Relaxed structures: Im-3m Nb(110) on R-3 ZnPtF6(01-12)

10 cells of Nb(110) on 3 of ZnPtF6(01-12), with [3-31] along [20-2-1]; the film is strained by +2.7% and +0.1% in the plane and −2.2% along its normal. The learned potential PET-MAD placed the film on the substrate, for up to three pairs of terminations. DFT then relaxed up to 6 Å on each side of the interface, with the rest of the substrate held and the rest of the film rigid, and the same atoms of each slab alone.

The interface (F90Nb50Pt15Zn15), relaxed in r2SCAN+rVV10:
170
Lattice="4.8846 5.3852 0 -9.7692 5.3852 0 0 0 43.2" pbc="T T F"
F -6.603 4.907 7.4
F -1.718 4.907 7.4
F 3.167 4.907 7.4
F -3.301 2.999 8.552
F 1.583 2.999 8.552
F -8.895 5.687 8.573
F -4.011 5.687 8.573
F 0.874 5.687 8.573
F -3.301 8.384 8.552
Pt -7.329 4.661 9.126
Pt -2.444 4.661 9.126
Pt 2.44 4.661 9.126
Zn 0.079 1.945 9.311
Zn -4.805 7.33 9.311
Zn 0.079 7.33 9.311
F -1.604 0.951 9.68
F -5.757 3.636 9.656
F -0.873 3.636 9.656
F -6.488 6.336 9.68
F -1.604 6.336 9.68
F -5.757 9.021 9.656
F -3.208 4.379 10.947
F 1.676 4.379 10.947
F -3.208 9.764 10.947
F 0.845 1.685 11.098
F -4.04 7.071 11.098
F 0.845 7.071 11.098
F -1.558 2.418 12.222
F -5.683 5.148 12.24
F -0.798 5.148 12.24
F 4.087 5.148 12.24
F -6.443 7.803 12.222
F -1.558 7.803 12.222
Pt 0.007 1.435 12.84
Zn -7.335 4.13 12.797
Zn -2.45 4.13 12.797
Zn 2.434 4.13 12.797
Pt -4.877 6.82 12.84
Pt 0.007 6.82 12.84
F -4.087 3.119 13.4
F 0.798 3.119 13.4
F -8.18 5.849 13.415
F -3.296 5.849 13.415
F 1.589 5.849 13.415
F -4.087 8.504 13.4
F -0.791 1.187 14.592
F -5.676 6.572 14.592
F -0.791 6.572 14.592
F -6.535 3.893 14.659
F -1.651 3.893 14.659
F 3.234 3.893 14.659
F -4.031 4.616 15.836
F 0.853 4.616 15.836
F -4.031 10.001 15.836
F -3.24 1.961 15.851
F 1.645 1.961 15.851
F -3.24 7.346 15.851
Zn 0 0.955 16.427
Pt -2.442 3.647 16.427
Pt 2.442 3.647 16.427
Zn -4.885 6.34 16.427
Zn 0 6.34 16.427
Pt -2.442 9.033 16.427
F -0.853 2.679 17.019
F -6.529 5.334 17.004
F -1.645 5.334 17.004
F 3.24 5.334 17.004
F -5.738 8.064 17.019
F -0.853 8.064 17.019
F -3.234 3.402 18.196
F 1.651 3.402 18.196
F -3.234 8.787 18.196
F -8.978 6.108 18.263
F -4.093 6.108 18.263
F 0.791 6.108 18.263
F -1.589 1.446 19.44
F -6.473 6.831 19.44
F -1.589 6.831 19.44
F -5.682 4.176 19.455
F -0.797 4.176 19.455
F -5.682 9.561 19.455
Pt -0.021 0.469 20.021
Zn 2.445 3.158 20.047
Pt -4.914 5.841 20.024
Pt -0.024 5.851 20.038
Zn -2.447 8.523 20.019
Zn -2.384 3.14 20.098
F 0.769 2.161 20.612
F -8.26 4.822 20.631
F -4.133 7.534 20.649
F 0.757 7.565 20.643
F -3.391 4.807 20.666
F 1.506 4.834 20.672
F -5.697 5.398 21.738
F -0.786 5.518 21.766
F 4.097 5.506 21.759
F -1.789 8.232 21.824
F -6.576 8.345 21.826
F -1.602 2.971 21.879
Zn -5.03 3.52 22.429
Zn -4.976 9.035 22.485
Zn 0.013 3.463 22.717
F -3.577 9.895 23.321
F 0.782 1.845 23.365
F -3.784 4.658 23.379
F -4.632 7.29 23.404
F 0.671 7.49 23.365
F 1.092 4.701 23.583
Pt -3.054 6.334 24.024
F -1.425 5.284 24.435
F -2.237 7.984 24.775
Pt -8.41 5.921 25.005
Pt 0.724 6.32 25.129
F -0.525 2.996 25.457
F -5.574 6.197 25.528
F 2.324 3.31 25.616
F 3.397 5.706 25.598
F -4.732 8.661 25.571
F -2.765 3.804 25.682
F -5.305 3.896 25.665
Nb -1.09 4.89 26.555
Nb -3.085 7.723 26.722
Nb -2.066 2.115 26.825
Nb -6.891 5.035 26.84
Nb -3.973 5.141 26.843
Nb 0.906 2.275 26.912
Nb -4.894 10.358 26.942
Nb 1.868 4.942 26.981
Nb -6.006 7.692 26.96
Nb -0.128 7.667 26.994
Nb -3.024 3.612 29.146
Nb -2.035 6.297 29.062
Nb -1.077 0.936 29.203
Nb -5.963 3.615 29.19
Nb -0.12 3.614 29.162
Nb 2.841 3.621 29.221
Nb -7.906 6.294 29.206
Nb -4.958 6.33 29.191
Nb 0.875 6.313 29.21
Nb -3.962 8.981 29.202
Nb -2.033 2.263 31.419
Nb 0.898 2.263 31.419
Nb -6.917 4.955 31.419
Nb -3.986 4.955 31.419
Nb -1.056 4.955 31.419
Nb 1.875 4.955 31.419
Nb -5.94 7.648 31.419
Nb -3.01 7.648 31.419
Nb -0.079 7.648 31.419
Nb -4.963 10.341 31.419
Nb -1.053 0.918 33.722
Nb -5.938 3.61 33.722
Nb -3.007 3.61 33.722
Nb -0.076 3.61 33.722
Nb 2.854 3.61 33.722
Nb -7.892 6.303 33.722
Nb -4.961 6.303 33.722
Nb -2.03 6.303 33.722
Nb 0.901 6.303 33.722
Nb -3.984 8.995 33.722
Nb -2.028 2.264 35.904
Nb 0.902 2.264 35.904
Nb -6.913 4.956 35.904
Nb -3.982 4.956 35.904
Nb -1.051 4.956 35.904
Nb 1.879 4.956 35.904
Nb -5.936 7.649 35.904
Nb -3.005 7.649 35.904
Nb -0.074 7.649 35.904
Nb -4.959 10.341 35.904

The strained slab of Im-3m Nb(110) alone (Nb50), relaxed in r2SCAN+rVV10:
50
Lattice="4.8846 5.3852 0 -9.7692 5.3852 0 0 0 22.4" pbc="T T F"
Nb -1.833 2.074 6.746
Nb 1.099 2.074 6.745
Nb -6.718 4.766 6.745
Nb -3.788 4.765 6.746
Nb -0.852 4.768 6.745
Nb 2.073 4.766 6.746
Nb -5.743 7.457 6.746
Nb -2.807 7.461 6.746
Nb 0.122 7.459 6.745
Nb -4.761 10.153 6.746
Nb -0.856 0.728 8.936
Nb -5.741 3.421 8.937
Nb -2.809 3.421 8.936
Nb 0.121 3.421 8.937
Nb 3.051 3.421 8.937
Nb -7.695 6.113 8.938
Nb -4.764 6.113 8.937
Nb -1.833 6.114 8.936
Nb 1.098 6.114 8.937
Nb -3.787 8.806 8.937
Nb -1.833 2.076 11.203
Nb 1.097 2.076 11.203
Nb -6.718 4.768 11.203
Nb -3.787 4.768 11.203
Nb -0.856 4.768 11.203
Nb 2.074 4.768 11.203
Nb -5.741 7.461 11.203
Nb -2.81 7.461 11.203
Nb 0.121 7.461 11.203
Nb -4.764 10.153 11.203
Nb -0.854 0.731 13.505
Nb -5.739 3.423 13.505
Nb -2.808 3.423 13.505
Nb 0.123 3.423 13.505
Nb 3.054 3.423 13.505
Nb -7.692 6.116 13.505
Nb -4.762 6.116 13.505
Nb -1.831 6.116 13.505
Nb 1.1 6.116 13.505
Nb -3.785 8.808 13.505
Nb -1.829 2.077 15.687
Nb 1.102 2.077 15.687
Nb -6.713 4.769 15.687
Nb -3.783 4.769 15.687
Nb -0.852 4.769 15.687
Nb 2.079 4.769 15.687
Nb -5.737 7.462 15.687
Nb -2.806 7.462 15.687
Nb 0.125 7.462 15.687
Nb -4.76 10.155 15.687
